Relaxed structures: BeZnTe2

One point defect at a time was put into BeZnTe2: Te vacancy; Be-on-Te antisite; Ar interstitial. The perfect cell has 32 atoms. Its lattice was held, and the atoms relaxed.

BeZnTe2 (P-4m2), relaxed in HSE06:
{"group": "P-4m2", "cell": {"a": 4.149, "c": 5.941}, "sites": [["Be", "1c", 0.5, 0.5, 0.5], ["Te", "2g", 0, 0.5, 0.2727], ["Zn", "1a", 0, 0, 0]]}

BeZnTe2 (P-4m2), relaxed in r2SCAN+rVV10:
{"group": "P-4m2", "cell": {"a": 4.133, "c": 5.897}, "sites": [["Be", "1c", 0.5, 0.5, 0.5], ["Te", "2g", 0, 0.5, 0.2702], ["Zn", "1a", 0, 0, 0]]}

A neutral Te vacancy in BeZnTe2 (P-4m2), 32-atom cell, relaxed in HSE06:
{"group": "Fmm2", "cell": {"a": 16.596, "b": 16.596, "c": 11.882}, "sites": [["Be", "8d", 0.1242, 0, 0.3766], ["Be", "8d", 0.1524, 0, 0.8514], ["Be", "16e", 0.1219, 0.2494, 0.3795], ["Te", "4a", 0, 0, 0.4918], ["Te", "8b", 0.25, 0.25, 0.4891], ["Te", "8c", 0, 0.2347, 0.9973], ["Te", "8d", 0.2477, 0, 0.4946], ["Te", "16e", 0.1202, 0.1242, 0.2633], ["Te", "16e", 0.1247, 0.1259, 0.7614], ["Zn", "8c", 0, 0.0766, 0.1134], ["Zn", "8c", 0, 0.1307, 0.62], ["Zn", "16e", 0.2451, 0.1278, 0.1293]]}

A neutral Te vacancy in BeZnTe2 (P-4m2), 32-atom cell, relaxed in PBEsol:
{"group": "Fmm2", "cell": {"a": 16.464, "b": 16.464, "c": 11.744}, "sites": [["Be", "8d", 0.1245, 0, 0.3766], ["Be", "8d", 0.1496, 0, 0.8544], ["Be", "16e", 0.1216, 0.2493, 0.3792], ["Te", "4a", 0, 0, 0.4927], ["Te", "8b", 0.25, 0.25, 0.4894], ["Te", "8c", 0, 0.2337, 0.9987], ["Te", "8d", 0.2479, 0, 0.496], ["Te", "16e", 0.1192, 0.1238, 0.2616], ["Te", "16e", 0.1245, 0.1262, 0.7609], ["Zn", "8c", 0, 0.0762, 0.1105], ["Zn", "8c", 0, 0.1312, 0.6201], ["Zn", "16e", 0.2453, 0.1277, 0.1299]]}

A neutral Te vacancy in BeZnTe2 (P-4m2), 32-atom cell, relaxed in r2SCAN:
{"group": "Fmm2", "cell": {"a": 16.603, "b": 16.603, "c": 11.849}, "sites": [["Be", "8d", 0.1247, 0, 0.3769], ["Be", "8d", 0.1517, 0, 0.8514], ["Be", "16e", 0.1217, 0.2494, 0.3795], ["Te", "4a", 0, 0, 0.4928], ["Te", "8b", 0.25, 0.25, 0.4901], ["Te", "8c", 0, 0.2345, 0.9985], ["Te", "8d", 0.2486, 0, 0.4957], ["Te", "16e", 0.1203, 0.124, 0.2621], ["Te", "16e", 0.1246, 0.1259, 0.7601], ["Zn", "8c", 0, 0.0754, 0.1145], ["Zn", "8c", 0, 0.1309, 0.6196], ["Zn", "16e", 0.2453, 0.1278, 0.1293]]}

A neutral Te vacancy in BeZnTe2 (P-4m2), 32-atom cell, relaxed in r2SCAN+rVV10:
{"group": "Fmm2", "cell": {"a": 16.533, "b": 16.533, "c": 11.795}, "sites": [["Be", "8d", 0.1247, 0, 0.3768], ["Be", "8d", 0.1502, 0, 0.8533], ["Be", "16e", 0.1216, 0.2493, 0.3794], ["Te", "4a", 0, 0, 0.4932], ["Te", "8b", 0.25, 0.25, 0.4901], ["Te", "8c", 0, 0.2341, 0.9989], ["Te", "8d", 0.2485, 0, 0.4962], ["Te", "16e", 0.1198, 0.1239, 0.2616], ["Te", "16e", 0.1245, 0.1259, 0.7604], ["Zn", "8c", 0, 0.0758, 0.1113], ["Zn", "8c", 0, 0.131, 0.6199], ["Zn", "16e", 0.2453, 0.1278, 0.1297]]}

A neutral Be-on-Te antisite in BeZnTe2 (P-4m2), 32-atom cell, spin-polarized, relaxed in HSE06:
{"group": "Fmm2", "cell": {"a": 16.596, "b": 16.596, "c": 11.882}, "sites": [["Be", "4a", 0, 0, 0.9543], ["Be", "8d", 0.1262, 0, 0.3794], ["Be", "8d", 0.1283, 0, 0.8712], ["Be", "16e", 0.1225, 0.2485, 0.8766], ["Te", "4a", 0, 0, 0.4926], ["Te", "8b", 0.25, 0.25, 0.488], ["Te", "8c", 0, 0.235, 0.9945], ["Te", "8d", 0.2484, 0, 0.9913], ["Te", "16e", 0.1226, 0.1233, 0.2639], ["Te", "16e", 0.1249, 0.1253, 0.7606], ["Zn", "8c", 0, 0.0898, 0.1237], ["Zn", "8c", 0, 0.1313, 0.6228], ["Zn", "16e", 0.2474, 0.1257, 0.1268]]}

A neutral Be-on-Te antisite in BeZnTe2 (P-4m2), 32-atom cell, spin-polarized, relaxed in PBEsol:
{"group": "Fmm2", "cell": {"a": 16.464, "b": 16.464, "c": 11.744}, "sites": [["Be", "4a", 0, 0, 0.9528], ["Be", "8d", 0.1263, 0, 0.3798], ["Be", "8d", 0.1273, 0, 0.8714], ["Be", "16e", 0.1221, 0.2484, 0.8768], ["Te", "4a", 0, 0, 0.4938], ["Te", "8b", 0.25, 0.25, 0.4885], ["Te", "8c", 0, 0.2331, 0.9965], ["Te", "8d", 0.2477, 0, 0.9924], ["Te", "16e", 0.1218, 0.1232, 0.2631], ["Te", "16e", 0.1248, 0.1252, 0.7599], ["Zn", "8c", 0, 0.0849, 0.1219], ["Zn", "8c", 0, 0.1321, 0.6224], ["Zn", "16e", 0.247, 0.1258, 0.1271]]}

A neutral Be-on-Te antisite in BeZnTe2 (P-4m2), 32-atom cell, spin-polarized, relaxed in r2SCAN:
{"group": "Fmm2", "cell": {"a": 16.603, "b": 16.603, "c": 11.849}, "sites": [["Be", "4a", 0, 0, 0.9564], ["Be", "8d", 0.1265, 0, 0.3795], ["Be", "8d", 0.128, 0, 0.8711], ["Be", "16e", 0.1223, 0.2485, 0.8767], ["Te", "4a", 0, 0, 0.4938], ["Te", "8b", 0.25, 0.25, 0.4892], ["Te", "8c", 0, 0.2346, 0.9959], ["Te", "8d", 0.248, 0, 0.9926], ["Te", "16e", 0.1224, 0.1232, 0.2625], ["Te", "16e", 0.1249, 0.1254, 0.7592], ["Zn", "8c", 0, 0.0871, 0.1234], ["Zn", "8c", 0, 0.1314, 0.6226], ["Zn", "16e", 0.2472, 0.1257, 0.1269]]}

A neutral Be-on-Te antisite in BeZnTe2 (P-4m2), 32-atom cell, spin-polarized, relaxed in r2SCAN+rVV10:
{"group": "Fmm2", "cell": {"a": 16.533, "b": 16.533, "c": 11.795}, "sites": [["Be", "4a", 0, 0, 0.9551], ["Be", "8d", 0.1265, 0, 0.3797], ["Be", "8d", 0.1279, 0, 0.871], ["Be", "16e", 0.1222, 0.2485, 0.8768], ["Te", "4a", 0, 0, 0.4941], ["Te", "8b", 0.25, 0.25, 0.4892], ["Te", "8c", 0, 0.234, 0.9966], ["Te", "8d", 0.2479, 0, 0.9929], ["Te", "16e", 0.1221, 0.1232, 0.2626], ["Te", "16e", 0.1249, 0.1254, 0.759], ["Zn", "8c", 0, 0.0864, 0.1227], ["Zn", "8c", 0, 0.1318, 0.6224], ["Zn", "16e", 0.247, 0.1258, 0.1271]]}

A neutral Ar interstitial in BeZnTe2 (P-4m2), 32-atom cell, relaxed in HSE06:
{"group": "Fmm2", "cell": {"a": 16.596, "b": 16.596, "c": 11.882}, "sites": [["Ar", "4a", 0, 0, 0.5003], ["Be", "8c", 0, 0.1236, 0.87], ["Be", "8c", 0, 0.1294, 0.3605], ["Be", "16e", 0.2474, 0.128, 0.8669], ["Te", "4a", 0, 0, 0.2412], ["Te", "4a", 0, 0, 0.7614], ["Te", "8b", 0.25, 0.25, 0.2518], ["Te", "8c", 0, 0.2468, 0.7513], ["Te", "8d", 0.2448, 0, 0.2599], ["Te", "16e", 0.1245, 0.1252, 0.9801], ["Te", "16e", 0.1319, 0.1299, 0.4802], ["Zn", "8d", 0.1265, 0, 0.1124], ["Zn", "8d", 0.136, 0, 0.623], ["Zn", "16e", 0.1259, 0.2479, 0.1174]]}

A neutral Ar interstitial in BeZnTe2 (P-4m2), 32-atom cell, relaxed in PBEsol:
{"group": "Fmm2", "cell": {"a": 16.464, "b": 16.464, "c": 11.744}, "sites": [["Ar", "4a", 0, 0, 0.4985], ["Be", "8c", 0, 0.1238, 0.8698], ["Be", "8c", 0, 0.1288, 0.3609], ["Be", "16e", 0.2473, 0.128, 0.8668], ["Te", "4a", 0, 0, 0.2394], ["Te", "4a", 0, 0, 0.7603], ["Te", "8b", 0.25, 0.25, 0.2511], ["Te", "8c", 0, 0.247, 0.7508], ["Te", "8d", 0.2444, 0, 0.2597], ["Te", "16e", 0.1246, 0.1253, 0.9807], ["Te", "16e", 0.1319, 0.1299, 0.4813], ["Zn", "8d", 0.1268, 0, 0.112], ["Zn", "8d", 0.1359, 0, 0.6233], ["Zn", "16e", 0.1257, 0.2478, 0.1176]]}

A neutral Ar interstitial in BeZnTe2 (P-4m2), 32-atom cell, relaxed in r2SCAN:
{"group": "Fmm2", "cell": {"a": 16.603, "b": 16.603, "c": 11.849}, "sites": [["Ar", "4a", 0, 0, 0.4998], ["Be", "8c", 0, 0.1237, 0.8704], ["Be", "8c", 0, 0.1299, 0.3598], ["Be", "16e", 0.2474, 0.128, 0.867], ["Te", "4a", 0, 0, 0.2395], ["Te", "4a", 0, 0, 0.7613], ["Te", "8b", 0.25, 0.25, 0.2509], ["Te", "8c", 0, 0.2466, 0.7498], ["Te", "8d", 0.2449, 0, 0.2586], ["Te", "16e", 0.1246, 0.1252, 0.9814], ["Te", "16e", 0.132, 0.1301, 0.4814], ["Zn", "8d", 0.1266, 0, 0.1123], ["Zn", "8d", 0.1356, 0, 0.623], ["Zn", "16e", 0.1261, 0.2479, 0.1175]]}

A neutral Ar interstitial in BeZnTe2 (P-4m2), 32-atom cell, relaxed in r2SCAN+rVV10:
{"group": "Fmm2", "cell": {"a": 16.533, "b": 16.533, "c": 11.795}, "sites": [["Ar", "4a", 0, 0, 0.4996], ["Be", "8c", 0, 0.1237, 0.8704], ["Be", "8c", 0, 0.1298, 0.3599], ["Be", "16e", 0.2473, 0.128, 0.8669], ["Te", "4a", 0, 0, 0.2393], ["Te", "4a", 0, 0, 0.7611], ["Te", "8b", 0.25, 0.25, 0.2508], ["Te", "8c", 0, 0.2465, 0.7498], ["Te", "8d", 0.2448, 0, 0.2588], ["Te", "16e", 0.1246, 0.1252, 0.9814], ["Te", "16e", 0.132, 0.1301, 0.4815], ["Zn", "8d", 0.1268, 0, 0.1123], ["Zn", "8d", 0.1356, 0, 0.6231], ["Zn", "16e", 0.126, 0.2478, 0.1175]]}
